Relaxed structures: Pmmn Cu3Sn(100) on P42/mnm RuO2(110)

3 cells of Cu3Sn(100) on 4 of RuO2(110), with [01-1] along [1-11]; the film is strained by +4.6% and −3.5% in the plane and −0.1% along its normal. The learned potential PET-MAD placed the film on the substrate, for up to three pairs of terminations. DFT then relaxed up to 6 Å on each side of the interface, with the rest of the substrate held and the rest of the film rigid, and the same atoms of each slab alone.

The interface (54 Cu, 64 O, 32 Ru and 18 Sn atoms), relaxed in r2SCAN+rVV10:
168
Lattice="3.1103 6.3195 0 -9.3307 6.3195 0 0 0 38.4" pbc="T T F"
O -0.004 0.005 7.071
O -6.225 6.324 7.071
O -3.115 6.324 7.071
O -0.004 6.324 7.071
O -1.554 1.961 8.195
O -4.663 4.363 8.194
O -1.553 4.363 8.194
O 1.558 4.363 8.194
Ru -7.778 6.32 8.163
Ru -4.668 6.321 8.163
Ru -1.557 6.321 8.163
Ru 1.553 6.321 8.163
O -7.775 8.28 8.195
O -4.664 8.28 8.195
O -1.554 8.28 8.195
O -4.663 10.682 8.194
Ru -3.108 3.162 8.339
Ru 0.002 3.162 8.339
Ru -6.218 9.482 8.339
Ru -3.108 9.482 8.339
O 0.002 0.001 9.453
O -6.219 6.321 9.453
O -3.109 6.321 9.453
O 0.002 6.321 9.453
O -3.111 3.159 10.208
O -0.001 3.159 10.208
O -6.222 9.479 10.208
O -3.111 9.479 10.208
Ru 0.001 0.002 11.393
O -1.554 1.221 11.407
Ru -4.666 3.16 11.422
Ru -1.555 3.16 11.422
Ru 1.555 3.16 11.422
O -4.664 5.1 11.409
O -1.553 5.1 11.409
O 1.557 5.1 11.409
Ru -6.219 6.322 11.393
Ru -3.109 6.322 11.393
Ru 0.001 6.322 11.393
O -7.774 7.54 11.407
O -4.664 7.54 11.407
O -1.554 7.54 11.407
Ru -4.666 9.48 11.422
O -4.664 11.42 11.409
O -3.11 3.16 12.642
O 0 3.16 12.642
O -6.22 9.479 12.642
O -3.11 9.479 12.642
O 0 0 13.343
O -6.221 6.319 13.343
O -3.11 6.319 13.343
O 0 6.32 13.343
O -1.555 1.926 14.582
Ru -3.118 3.159 14.576
Ru -0.006 3.157 14.561
O -4.674 4.395 14.576
O -1.566 4.391 14.574
O 1.547 4.388 14.562
Ru -7.774 6.314 14.584
Ru -4.669 6.321 14.591
Ru -1.554 6.316 14.593
Ru 1.552 6.316 14.584
O -7.775 8.244 14.571
O -4.654 8.246 14.578
O -1.553 8.246 14.588
Ru -6.22 9.475 14.553
Ru -3.107 9.48 14.575
O -4.669 10.709 14.567
O -6.223 6.319 15.805
O -3.112 6.316 15.806
O 0.004 6.324 15.81
O 3.106 6.311 15.784
O -3.13 3.184 16.515
O -0.01 3.204 16.472
O -6.216 9.47 16.458
O -3.104 9.519 16.51
Ru -7.762 9.501 17.642
Ru -0.012 0.04 17.721
Ru -4.672 3.196 17.721
Ru -1.556 3.213 17.677
O -1.546 5.114 17.729
O -7.812 7.58 17.729
O -4.665 7.569 17.749
O -1.563 7.602 17.72
Ru -4.69 9.473 17.671
O -4.705 11.396 17.741
O -1.55 1.287 17.762
O -4.646 5.106 17.843
O 1.58 5.104 17.75
Ru -6.227 6.333 17.783
Ru -3.108 6.353 17.753
Ru 0.011 6.35 17.772
O 0.051 3.339 18.981
O -6.248 9.308 18.96
O -3.066 3.096 19.07
O -3.247 9.597 19.174
Cu -6.1 7.568 20.082
Sn -7.017 5.096 20.208
Cu 0.468 4.962 20.339
Sn -1.685 6.482 20.301
Cu 0.747 7.541 20.286
Cu -4.33 5.777 20.442
Cu 2.901 5.938 20.351
Cu -3.639 8.173 20.508
Sn 0.229 2.049 20.573
Cu -2.131 3.91 20.599
Cu -1.368 9.249 20.579
Cu -6.664 9.937 20.712
Sn -5.549 8.432 22.544
Cu -5.356 11.114 22.5
Cu -1.502 2.554 22.588
Cu 1.06 3.585 22.57
Cu -1.044 5.073 22.574
Cu -5.896 5.779 22.564
Sn 1.516 6.196 22.568
Cu -3.317 6.912 22.627
Cu -0.849 7.829 22.572
Cu -2.992 9.441 22.586
Sn -3.672 4.267 22.674
Cu -8.031 7.216 22.72
Cu -1.925 3.896 24.74
Cu -6.559 7.161 24.741
Cu 0.748 7.74 24.737
Cu -6.522 9.871 24.662
Sn -3.84 10.819 24.75
Cu -6.093 12.324 24.709
Sn 0.291 2.328 24.768
Cu 0.587 4.979 24.755
Cu -4.421 5.712 24.771
Sn -1.732 6.55 24.762
Cu -3.942 8.178 24.761
Cu -1.467 9.217 24.767
Cu -1.379 2.649 26.907
Cu 1.291 3.647 26.906
Sn -3.593 4.203 26.862
Cu -0.922 5.117 26.933
Cu -5.967 5.753 26.906
Sn 1.591 6.309 26.862
Cu -3.452 6.862 26.907
Cu -8.18 7.224 26.933
Cu -0.783 7.86 26.906
Sn -5.667 8.416 26.862
Cu -2.996 9.33 26.933
Cu -5.526 11.075 26.907
Sn 0.278 2.414 29.034
Cu -2.047 3.937 29.038
Cu 0.677 5.089 29.027
Cu -4.392 5.604 29.007
Sn -1.796 6.627 29.034
Cu -6.58 7.195 29.027
Cu 0.792 7.711 29.007
Cu -4.121 8.15 29.038
Cu -1.397 9.302 29.027
Cu -6.465 9.817 29.007
Sn -3.869 10.84 29.034
Cu -6.194 12.363 29.038
Cu -0.877 5.102 31.035
Cu -8.134 7.209 31.035
Cu -2.951 9.315 31.035
Cu -1.386 2.604 31.098
Cu 1.384 3.659 31.067
Cu -5.873 5.766 31.067
Cu -3.459 6.817 31.098
Cu -0.689 7.872 31.067
Cu -5.533 11.03 31.098
Sn -3.58 4.188 31.415
Sn 1.604 6.294 31.415
Sn -5.653 8.401 31.415

The strained slab of Pmmn Cu3Sn(100) alone (54 Cu and 18 Sn atoms), relaxed in r2SCAN+rVV10:
72
Lattice="3.1103 6.3195 0 -9.3307 6.3195 0 0 0 25.6" pbc="T T F"
Sn 0.283 2.329 7.2
Sn -1.783 6.539 7.2
Sn -3.863 10.754 7.2
Cu -1.911 3.905 7.49
Cu 0.531 4.988 7.509
Cu -4.496 5.654 7.53
Cu -6.735 7.09 7.513
Cu 0.695 7.751 7.525
Cu -3.965 8.122 7.491
Cu -1.533 9.2 7.51
Cu -6.577 9.868 7.531
Cu -6.061 12.335 7.489
Sn -3.584 4.185 9.537
Sn 1.599 6.287 9.539
Sn -5.654 8.395 9.53
Cu -1.257 2.637 9.57
Cu 1.2 3.598 9.555
Cu -0.989 5.17 9.581
Cu -6.053 5.706 9.553
Cu -3.322 6.853 9.571
Cu -8.247 7.277 9.582
Cu -0.863 7.813 9.554
Cu -3.058 9.384 9.581
Cu -5.401 11.065 9.568
Cu -1.911 3.916 11.701
Cu 0.606 5.014 11.695
Cu -4.437 5.667 11.67
Cu -6.648 7.124 11.692
Cu 0.746 7.773 11.671
Cu -3.987 8.13 11.699
Cu -1.467 9.229 11.694
Cu -6.51 9.877 11.666
Cu -6.058 12.341 11.701
Sn 0.32 2.348 11.757
Sn -1.753 6.563 11.757
Sn -3.827 10.776 11.756
Sn -3.598 4.197 13.823
Sn 1.586 6.303 13.823
Sn -5.671 8.41 13.823
Cu -1.383 2.643 13.868
Cu 1.286 3.641 13.867
Cu -0.927 5.111 13.894
Cu -5.971 5.747 13.867
Cu -3.457 6.856 13.868
Cu -8.184 7.218 13.894
Cu -0.787 7.854 13.867
Cu -3 9.324 13.894
Cu -5.53 11.069 13.868
Sn 0.273 2.408 15.995
Cu -2.052 3.931 16
Cu 0.672 5.083 15.988
Cu -4.396 5.598 15.968
Sn -1.8 6.621 15.995
Cu -6.585 7.189 15.988
Cu 0.788 7.705 15.968
Cu -4.125 8.144 16
Cu -1.401 9.296 15.988
Cu -6.47 9.811 15.968
Sn -3.874 10.834 15.995
Cu -6.199 12.357 16
Cu 1.38 3.653 18.028
Cu -0.882 5.096 17.996
Cu -5.877 5.76 18.028
Cu -8.139 7.203 17.996
Cu -0.693 7.866 18.028
Cu -2.955 9.309 17.996
Cu -1.39 2.598 18.059
Cu -3.464 6.811 18.059
Cu -5.537 11.024 18.059
Sn -3.584 4.182 18.376
Sn 1.6 6.288 18.376
Sn -5.657 8.395 18.376
